Relaxed structures: P6/mmm ThNi2(0001) on Cmcm NiB(010)

3 cells of ThNi2(0001) on 5 of NiB(010), with [11-20] along [10-1]; the film is strained by +2.2% and −2.0% in the plane and −0.1% along its normal. The learned potential PET-MAD placed the film on the substrate, for up to three pairs of terminations. DFT then relaxed up to 6 Å on each side of the interface, with the rest of the substrate held and the rest of the film rigid, and the same atoms of each slab alone.

The interface (30 B, 54 Ni and 12 Th atoms), relaxed in r2SCAN+rVV10:
96
Lattice="2.9079 2.959 0 -8.7238 5.918 0 0 0 38.4" pbc="T T F"
Ni 0.002 0.741 7.425
Ni -2.906 3.7 7.425
Ni 0.002 3.7 7.425
Ni -5.814 6.659 7.425
Ni -2.906 6.659 7.425
B -1.454 2.22 7.835
B 1.454 2.22 7.835
B -7.269 5.179 7.835
B -4.362 5.179 7.835
B -1.454 5.179 7.835
B -4.361 3.7 8.863
B -1.453 3.7 8.863
B 1.455 3.7 8.863
B -7.269 6.659 8.863
B -4.361 6.659 8.863
Ni -2.91 2.22 9.472
Ni -0.002 2.22 9.472
Ni -5.817 5.179 9.472
Ni -2.91 5.179 9.472
Ni -5.818 8.138 9.472
Ni -4.364 3.699 10.96
Ni -1.456 3.699 10.96
Ni 1.452 3.699 10.96
Ni -7.272 6.658 10.96
Ni -4.364 6.658 10.96
B -2.908 2.219 11.522
B 0 2.219 11.522
B -5.816 5.178 11.522
B -2.908 5.178 11.522
B -5.816 8.137 11.522
B -0.008 0.733 12.519
B -2.902 3.706 12.519
B -0.001 3.699 12.515
B -5.821 6.653 12.522
B -2.904 6.663 12.522
Ni -1.454 2.219 13.096
Ni 1.443 2.202 13.1
Ni -7.279 5.17 13.101
Ni -4.353 5.187 13.101
Ni -1.443 5.196 13.1
Ni -0.025 0.717 14.59
Ni -2.883 3.722 14.59
Ni 0 3.699 14.586
Ni -5.836 6.629 14.596
Ni -2.888 6.687 14.596
B -1.454 2.22 15.146
B 1.395 2.188 15.187
B -7.291 5.168 15.18
B -4.341 5.189 15.179
B -1.395 5.21 15.186
B 1.408 3.648 16.189
B -4.295 3.732 16.211
B -1.407 3.75 16.188
B -7.337 6.625 16.212
B -4.362 6.658 16.164
Ni -0.139 2.146 16.706
Ni -2.769 2.295 16.707
Ni -5.816 5.18 16.744
Ni -2.84 5.268 16.668
Ni -5.883 8.047 16.67
Ni 1.289 3.32 18.201
Ni -4.063 3.806 18.212
Ni -1.288 4.08 18.201
Ni -7.572 6.555 18.213
Ni -4.359 6.657 18.152
Ni -5.816 5.179 19.391
Th -1.451 2.221 19.933
Th -2.691 5.641 20.099
Th -6.027 7.676 20.098
Ni 0.946 3.037 21.911
Ni -0.939 4.366 21.912
Ni -6.902 4.85 21.867
Ni -4.726 5.511 21.867
Ni 0.304 0.797 21.985
Ni -3.205 3.646 21.986
Th -1.451 2.222 23.781
Th -2.42 6.168 23.781
Th -6.298 7.154 23.781
Ni 0.157 0.597 25.659
Ni 0.818 2.861 25.659
Ni -3.059 3.847 25.659
Ni -0.812 4.542 25.659
Ni -6.936 4.833 25.659
Ni -4.689 5.529 25.659
Th -1.458 2.221 27.46
Th -2.427 6.166 27.46
Th -6.305 7.153 27.46
Ni 0.164 0.599 29.476
Ni 0.829 2.86 29.48
Ni -3.049 3.846 29.48
Ni -0.805 4.544 29.476
Ni -6.926 4.833 29.48
Ni -4.683 5.531 29.476
Th -1.446 2.222 31.02
Th -2.416 6.168 31.02
Th -6.293 7.154 31.02

The strained slab of P6/mmm ThNi2(0001) alone (24 Ni and 12 Th atoms), relaxed in r2SCAN+rVV10:
36
Lattice="2.9079 2.959 0 -8.7238 5.918 0 0 0 25.92" pbc="T T F"
Ni 0.157 0.596 6.593
Ni 0.813 2.868 6.593
Ni -3.064 3.855 6.593
Ni -0.812 4.541 6.593
Ni -6.942 4.841 6.593
Ni -4.689 5.528 6.593
Th -1.452 2.226 8.26
Th -2.421 6.171 8.26
Th -6.299 7.158 8.26
Ni 0.16 0.598 10.271
Ni 0.82 2.868 10.272
Ni -3.057 3.855 10.272
Ni -0.81 4.543 10.271
Ni -6.934 4.841 10.272
Ni -4.687 5.529 10.271
Th -1.452 2.228 12.067
Th -2.421 6.173 12.067
Th -6.298 7.159 12.067
Ni 0.157 0.602 13.945
Ni 0.817 2.866 13.944
Ni -3.06 3.852 13.944
Ni -0.813 4.548 13.945
Ni -6.937 4.839 13.944
Ni -4.69 5.534 13.945
Th -1.459 2.226 15.746
Th -2.428 6.171 15.746
Th -6.305 7.158 15.746
Ni 0.163 0.604 17.762
Ni 0.828 2.865 17.766
Ni -3.049 3.851 17.766
Ni -0.806 4.549 17.762
Ni -6.926 4.838 17.766
Ni -4.683 5.536 17.762
Th -1.447 2.228 19.306
Th -2.416 6.173 19.306
Th -6.293 7.159 19.306

The interface (30 B, 54 Ni and 12 Th atoms), relaxed in r2SCAN+rVV10:
96
Lattice="2.9079 2.959 0 -8.7238 5.918 0 0 0 38.4" pbc="T T F"
Ni 0.002 0.741 7.015
Ni -2.906 3.7 7.015
Ni 0.002 3.7 7.015
Ni -5.814 6.659 7.015
Ni -2.906 6.659 7.015
B -1.454 2.22 7.425
B 1.454 2.22 7.425
B -7.269 5.179 7.425
B -4.362 5.179 7.425
B -1.454 5.179 7.425
B -4.361 3.7 8.453
B -1.453 3.7 8.453
B 1.455 3.7 8.453
B -7.269 6.659 8.453
B -4.361 6.659 8.453
Ni -2.91 2.22 9.062
Ni -0.002 2.22 9.062
Ni -5.817 5.179 9.062
Ni -2.91 5.179 9.062
Ni -5.818 8.138 9.062
Ni -4.364 3.699 10.55
Ni -1.456 3.699 10.55
Ni 1.452 3.699 10.55
Ni -7.272 6.658 10.55
Ni -4.364 6.658 10.55
B -2.908 2.219 11.112
B 0 2.219 11.112
B -5.816 5.178 11.112
B -2.908 5.178 11.112
B -5.816 8.137 11.112
B -0.003 0.737 12.112
B -2.909 3.698 12.108
B -0.008 3.691 12.108
B -5.812 6.666 12.109
B -2.903 6.663 12.107
Ni -1.472 2.205 12.688
Ni 1.446 2.217 12.695
Ni -7.254 5.191 12.691
Ni -4.349 5.191 12.689
Ni -1.455 5.177 12.69
Ni -0.007 0.731 14.177
Ni -2.921 3.698 14.186
Ni -0.035 3.664 14.169
Ni -5.797 6.69 14.163
Ni -2.869 6.681 14.176
B -1.518 2.18 14.746
B 1.431 2.196 14.811
B -7.223 5.229 14.766
B -4.318 5.204 14.758
B -1.459 5.176 14.778
B -4.327 3.719 15.823
B -1.518 3.659 15.787
B 1.431 3.651 15.8
B -4.304 6.716 15.764
B -7.275 6.682 15.868
Ni -2.943 2.075 16.274
Ni -0.129 2.184 16.277
Ni -5.738 5.302 16.253
Ni -2.894 5.251 16.268
Ni -5.753 8.128 16.277
Th 1.336 2.668 18.635
Th -2.605 3.607 18.611
Th -3.771 7.325 18.659
Ni -0.876 2.084 20.416
Ni -0.219 4.347 20.376
Ni -4.346 5.071 20.428
Ni -2.076 5.777 20.378
Ni -8.167 6.137 20.391
Ni -5.928 6.8 20.415
Th 1.272 2.607 22.327
Th -2.61 3.573 22.322
Th -6.534 4.51 22.333
Ni -1.018 1.938 24.217
Ni -0.357 4.201 24.216
Ni -4.235 5.188 24.216
Ni -1.987 5.883 24.217
Ni -8.112 6.174 24.216
Ni -5.864 6.869 24.217
Th 1.251 2.577 26.095
Th -2.626 3.563 26.095
Th -6.503 4.549 26.095
Ni -1.017 1.936 27.901
Ni -0.353 4.198 27.899
Ni -4.231 5.184 27.899
Ni -1.986 5.881 27.901
Ni -8.108 6.17 27.899
Ni -5.863 6.867 27.901
Th 1.257 2.578 29.864
Th -2.621 3.565 29.864
Th -6.498 4.551 29.864
Ni -1.014 1.938 31.551
Ni -0.353 4.199 31.551
Ni -4.231 5.185 31.551
Ni -1.983 5.883 31.551
Ni -8.108 6.172 31.551
Ni -5.861 6.869 31.551

The strained slab of P6/mmm ThNi2(0001) alone (24 Ni and 12 Th atoms), relaxed in r2SCAN+rVV10:
36
Lattice="2.9079 2.959 0 -8.7238 5.918 0 0 0 25.92" pbc="T T F"
Th 1.249 2.604 6.577
Th -2.629 3.591 6.577
Th -6.506 4.577 6.577
Ni -1.022 1.969 8.095
Ni -0.36 4.227 8.095
Ni -4.237 5.213 8.095
Ni -1.991 5.914 8.095
Ni -8.114 6.2 8.095
Ni -5.868 6.9 8.095
Th 1.246 2.605 10.089
Th -2.631 3.591 10.089
Th -6.508 4.577 10.089
Ni -1.021 1.967 11.974
Ni -0.36 4.231 11.973
Ni -4.238 5.217 11.973
Ni -1.99 5.912 11.974
Ni -8.115 6.203 11.973
Ni -5.867 6.899 11.974
Th 1.248 2.606 13.851
Th -2.629 3.592 13.851
Th -6.506 4.579 13.851
Ni -1.02 1.965 15.657
Ni -0.356 4.227 15.656
Ni -4.234 5.214 15.656
Ni -1.989 5.91 15.657
Ni -8.111 6.2 15.656
Ni -5.866 6.897 15.657
Th 1.254 2.608 17.621
Th -2.624 3.594 17.621
Th -6.501 4.581 17.621
Ni -1.017 1.967 19.308
Ni -0.356 4.229 19.308
Ni -4.234 5.215 19.308
Ni -1.986 5.913 19.308
Ni -8.111 6.201 19.308
Ni -5.864 6.899 19.308
